Relaxed point defects in Cs4Cd6S9 (P1)

Each is one defect in a periodic cell, named by the atoms that it adds and removes. Nearby atoms may have rearranged, and its site needn't be the most stable one. Unless it was free, the lattice is the bulk crystal's, which may come from another functional.

One Cd vacancy (Cd23Cs16S36), relaxed in r2SCAN:
75
Lattice="9.2372 -6.3571 -7.3917 19.2062 -12.0249 -0.0123 12.0217 -24.735 -14.7754" pbc="T T T"
S 35.281 -39.071 -20.45
S 19.765 -29.262 -19.779
S 36.494 -37.739 -19.377
Cd 27.979 -33.433 -18.389
Cd 31.145 -34.329 -18.275
Cd 24.453 -30.793 -18.166
Cd 21.606 -28.547 -18.179
Cd 18.558 -27.583 -18.175
Cd 34.418 -36.784 -18.053
S 26.205 -32.302 -17.028
S 32.52 -32.465 -16.823
S 29.307 -35.089 -16.707
S 20.38 -26.593 -16.73
S 16.596 -23.108 -16.603
S 23.073 -29.556 -16.517
Cs 23.517 -26.45 -14.938
Cs 20.258 -23.574 -14.805
Cs 16.678 -20.07 -14.755
Cs 29.372 -32.171 -14.742
Cs 20.004 -29.444 -14.657
Cs 26.339 -29.366 -14.742
Cs 16.974 -26.331 -14.729
Cs 13.494 -23.321 -14.669
S 19.557 -20.768 -13.023
S 20.608 -26.302 -12.484
S 13.633 -20.464 -12.461
S 30.17 -29.066 -12.365
S 26.972 -26.314 -12.356
S 23.261 -23.02 -12.445
S 23.813 -28.95 -12.198
S 16.299 -22.431 -12.117
S 20.889 -19.441 -12.08
S 15.479 -20.62 -11.445
Cd 25.19 -22.133 -11.056
Cd 15.625 -15.992 -11.051
Cd 28.372 -24.677 -10.963
Cd 21.885 -24.626 -11.015
Cd 12.391 -15.228 -11.034
Cd 28.342 -28.046 -10.888
Cd 18.608 -21.788 -10.854
Cd 12.312 -18.651 -10.915
Cd 25.124 -27.098 -10.846
Cd 22.125 -21.274 -10.824
Cd 18.861 -18.358 -10.717
S 20.54 -22.904 -9.605
S 13.822 -17.036 -9.622
S 16.882 -14.195 -9.58
S 27.042 -22.919 -9.548
S 24.052 -20.291 -9.455
S 10.628 -14.226 -9.541
S 20.242 -16.641 -9.379
S 17.777 -20.051 -9.25
Cs 23.474 -17.135 -7.499
Cs 13.821 -13.968 -7.465
Cs 17.206 -17.189 -7.36
Cs 23.65 -22.994 -7.293
Cs 26.996 -19.884 -7.344
Cs 10.9 -11.035 -7.331
Cs 20.568 -19.917 -7.23
Cs 20.123 -13.937 -7.204
S 16.826 -14.315 -5.625
S 4.955 -7.894 -5.119
S 11.364 -7.718 -5.07
S 20.42 -16.671 -5.008
S 8.29 -10.586 -5.006
S 14.568 -10.571 -4.906
S 18.057 -13.018 -4.523
Cd 22.381 -15.76 -3.69
Cd 6.334 -6.232 -3.685
Cd 12.761 -9.408 -3.568
Cd 9.562 -8.677 -3.582
Cd 19.35 -14.9 -3.385
Cd 15.912 -12.057 -3.341
S 5.012 -4.552 -2.193
S 21.273 -13.926 -2.034
